Relaxed structures: P6/mmm SrAg5(10-10) on Cmcm ZrSi2(001)

2 cells of SrAg5(10-10) on 2 of ZrSi2(001), with [1-21-3] along [100]; the film is strained by +4.8% and +0.4% in the plane and −2.1% along its normal. The learned potential PET-MAD placed the film on the substrate, for up to three pairs of terminations. DFT then relaxed up to 6 Å on each side of the interface, with the rest of the substrate held and the rest of the film rigid, and the same atoms of each slab alone.

The interface (30 Ag, 28 Si, 6 Sr and 14 Zr atoms), relaxed in r2SCAN+rVV10:
78
Lattice="-7.3641 0 0 1.841 -7.4057 0 0 0 40.32" pbc="T T F"
Si -5.519 -0.525 7.389
Si -1.837 -0.525 7.389
Zr -5.522 -5.863 7.63
Zr -1.84 -5.863 7.63
Si -3.679 -3.786 7.698
Si 0.004 -3.786 7.698
Si -5.521 -3.703 9.344
Si -1.839 -3.703 9.344
Zr -3.681 -1.543 9.309
Zr 0.001 -1.543 9.309
Si -3.681 -6.678 9.385
Si 0.001 -6.678 9.385
Zr -5.523 -5.837 11.225
Zr -1.841 -5.837 11.225
Si -3.679 -3.694 11.242
Si 0.003 -3.694 11.242
Si -5.522 -0.804 11.201
Si -1.84 -0.804 11.201
Si -3.682 -6.635 13.037
Si 0 -6.635 13.037
Si -5.523 -3.702 13.037
Si -1.841 -3.702 13.037
Zr -3.682 -1.566 13.037
Zr 0 -1.566 13.037
Zr -5.523 -5.851 14.877
Zr -1.841 -5.857 14.88
Si -3.681 -3.7 14.873
Si -0.007 -3.699 14.865
Si -5.525 -0.768 14.885
Si -1.841 -0.762 14.879
Si -3.686 -6.652 16.72
Si 0.006 -6.644 16.709
Si -1.818 -3.704 16.746
Zr -3.673 -1.534 16.724
Zr -0.006 -1.532 16.723
Si -5.537 -3.698 16.754
Si -3.681 -3.754 18.334
Si -0.012 -3.808 18.408
Zr -5.521 -5.897 18.505
Zr -1.832 -5.902 18.508
Si -5.468 -0.675 18.599
Si -1.898 -0.552 18.649
Ag -0.094 -1.669 19.86
Ag -3.469 -1.864 20.21
Ag -3.576 -4.698 20.587
Ag -0.861 -4.096 20.868
Ag -5.57 -0.053 21.055
Ag 1.404 -5.93 21.382
Ag -1.21 -6.709 21.705
Ag -5.687 -3.036 21.657
Ag -4.304 -1.253 23.281
Sr -0.76 -1.315 23.25
Ag 0.093 -4.767 23.399
Sr -3.422 -4.951 23.54
Ag -1.149 -6.748 24.933
Ag -5.752 -3.046 24.933
Ag 1.382 -5.82 25.751
Ag -0.917 -3.967 25.752
Ag -3.22 -2.117 25.751
Ag -5.52 -0.264 25.752
Ag -3.45 -4.897 26.57
Ag -0.689 -1.195 26.57
Ag -4.833 -6.746 28.166
Sr -1.146 -6.746 28.167
Sr -5.748 -3.043 28.167
Ag -2.072 -3.043 28.166
Ag -3.452 -4.896 29.721
Ag -0.69 -1.193 29.721
Ag 1.39 -5.828 30.577
Ag -0.927 -3.961 30.581
Ag -3.213 -2.125 30.577
Ag -5.529 -0.258 30.581
Ag -1.153 -6.747 31.371
Ag -5.755 -3.044 31.371
Sr -3.449 -4.89 32.855
Ag 0.228 -4.89 32.945
Ag -4.375 -1.187 32.945
Sr -0.687 -1.187 32.855

The strained slab of P6/mmm SrAg5(10-10) alone (30 Ag and 6 Sr atoms), relaxed in r2SCAN+rVV10:
36
Lattice="-7.3641 0 0 1.841 -7.4057 0 0 0 25.92" pbc="T T F"
Ag -3.461 -4.922 6.687
Ag -0.697 -1.222 6.689
Ag 1.417 -5.896 7.378
Ag -0.973 -3.952 7.378
Ag -3.186 -2.193 7.379
Ag -5.574 -0.247 7.377
Ag -1.158 -6.776 7.972
Ag -5.762 -3.071 7.968
Sr -3.456 -4.921 9.714
Ag 0.222 -4.924 9.674
Ag -4.383 -1.221 9.674
Sr -0.692 -1.216 9.715
Ag -1.159 -6.777 11.253
Ag -5.761 -3.074 11.253
Ag 1.373 -5.849 12.071
Ag -0.926 -3.995 12.072
Ag -3.23 -2.146 12.071
Ag -5.529 -0.293 12.072
Ag -3.46 -4.926 12.89
Ag -0.698 -1.223 12.89
Ag -4.843 -6.775 14.486
Sr -1.155 -6.774 14.487
Sr -5.758 -3.071 14.487
Ag -2.081 -3.072 14.486
Ag -3.461 -4.925 16.04
Ag -0.7 -1.222 16.04
Ag 1.381 -5.856 16.897
Ag -0.936 -3.989 16.9
Ag -3.222 -2.153 16.897
Ag -5.539 -0.286 16.9
Ag -1.162 -6.776 17.691
Ag -5.765 -3.073 17.691
Sr -3.458 -4.918 19.175
Sr -0.697 -1.216 19.175
Ag 0.218 -4.919 19.265
Ag -4.384 -1.216 19.265

The interface (30 Ag, 28 Si, 6 Sr and 14 Zr atoms), relaxed in r2SCAN+rVV10:
78
Lattice="-7.3641 0 0 1.841 -7.4057 0 0 0 40.32" pbc="T T F"
Si -5.519 -0.525 7.191
Si -1.837 -0.525 7.191
Zr -5.522 -5.863 7.433
Zr -1.84 -5.863 7.433
Si -3.679 -3.786 7.501
Si 0.004 -3.786 7.501
Si -5.521 -3.703 9.146
Si -1.839 -3.703 9.146
Zr -3.681 -1.543 9.112
Zr 0.001 -1.543 9.112
Si -3.681 -6.678 9.187
Si 0.001 -6.678 9.187
Zr -5.523 -5.837 11.027
Zr -1.841 -5.837 11.027
Si -3.679 -3.694 11.045
Si 0.003 -3.694 11.045
Si -5.522 -0.804 11.003
Si -1.84 -0.804 11.003
Si -3.682 -6.635 12.84
Si 0 -6.635 12.84
Si -5.523 -3.702 12.84
Si -1.841 -3.702 12.84
Zr -3.682 -1.566 12.84
Zr 0 -1.566 12.84
Zr -5.523 -5.846 14.671
Zr -1.834 -5.846 14.667
Si -3.675 -3.688 14.691
Si 0.003 -3.686 14.677
Si -5.52 -0.79 14.682
Si -1.842 -0.787 14.686
Si -3.677 -6.656 16.47
Si 0.005 -6.662 16.485
Si -5.527 -3.668 16.547
Si -1.814 -3.682 16.56
Zr -3.673 -1.525 16.591
Zr -0.006 -1.521 16.554
Zr -5.474 -5.856 18.189
Zr -1.839 -5.87 18.201
Si -3.671 -3.786 18.192
Si 0.025 -3.764 18.257
Si -5.569 -0.557 18.42
Si -1.842 -0.497 18.494
Ag -0.096 -1.755 19.969
Ag -3.437 -5.048 20.494
Sr -3.918 -1.683 20.627
Sr 0.314 -5.279 20.989
Ag -4.581 -7.19 21.91
Ag -1.827 -3.363 22.171
Ag -2.147 -6.16 22.842
Ag -6.66 -2.428 22.786
Ag -4.428 -4.318 22.98
Ag -1.57 -0.615 22.955
Ag -4.186 -1.477 23.767
Ag 0.36 -5.16 23.921
Sr -4.669 -7.02 25.301
Ag -0.993 -7.02 25.3
Ag -5.596 -3.317 25.3
Sr -1.908 -3.317 25.301
Ag 0.39 -5.171 26.898
Ag -4.213 -1.468 26.898
Ag -2.14 -6.092 27.717
Ag -4.443 -4.243 27.715
Ag -6.742 -2.389 27.717
Ag -1.681 -0.54 27.715
Ag -4.673 -7.023 28.535
Ag -1.911 -3.32 28.535
Ag -3.294 -5.168 30.109
Sr 0.393 -5.17 30.078
Sr -4.21 -1.467 30.078
Ag -0.532 -1.465 30.109
Ag -4.674 -7.019 31.83
Ag -1.912 -3.316 31.83
Ag -2.094 -6.147 32.414
Ag -4.491 -4.189 32.416
Ag -6.696 -2.444 32.414
Ag -1.729 -0.487 32.416
Ag 0.388 -5.169 33.131
Ag -4.214 -1.466 33.131

The strained slab of P6/mmm SrAg5(10-10) alone (30 Ag and 6 Sr atoms), relaxed in r2SCAN+rVV10:
36
Lattice="-7.3641 0 0 1.841 -7.4057 0 0 0 25.92" pbc="T T F"
Ag -3.269 -5.153 6.677
Sr 0.409 -5.144 6.744
Sr -4.194 -1.438 6.744
Ag -0.51 -1.445 6.676
Ag -4.657 -6.998 8.257
Ag -1.895 -3.295 8.254
Ag -2.094 -6.101 9.014
Ag -4.455 -4.194 9.008
Ag -6.696 -2.4 9.012
Ag -1.693 -0.493 9.01
Ag 0.413 -5.154 9.888
Ag -4.192 -1.449 9.888
Sr -4.648 -7.003 11.438
Ag -0.972 -7.003 11.437
Ag -5.574 -3.3 11.437
Sr -1.887 -3.3 11.438
Ag 0.411 -5.154 13.034
Ag -4.191 -1.452 13.034
Ag -2.118 -6.075 13.854
Ag -4.421 -4.226 13.852
Ag -6.721 -2.373 13.854
Ag -1.66 -0.523 13.852
Ag -4.651 -7.006 14.671
Ag -1.89 -3.303 14.671
Ag -3.272 -5.151 16.246
Sr 0.414 -5.153 16.215
Sr -4.189 -1.45 16.215
Ag -0.511 -1.448 16.246
Ag -4.652 -7.002 17.967
Ag -1.891 -3.299 17.967
Ag -2.072 -6.13 18.55
Ag -4.469 -4.173 18.552
Ag -6.675 -2.427 18.55
Ag -1.708 -0.47 18.552
Ag 0.41 -5.152 19.267
Ag -4.193 -1.449 19.267
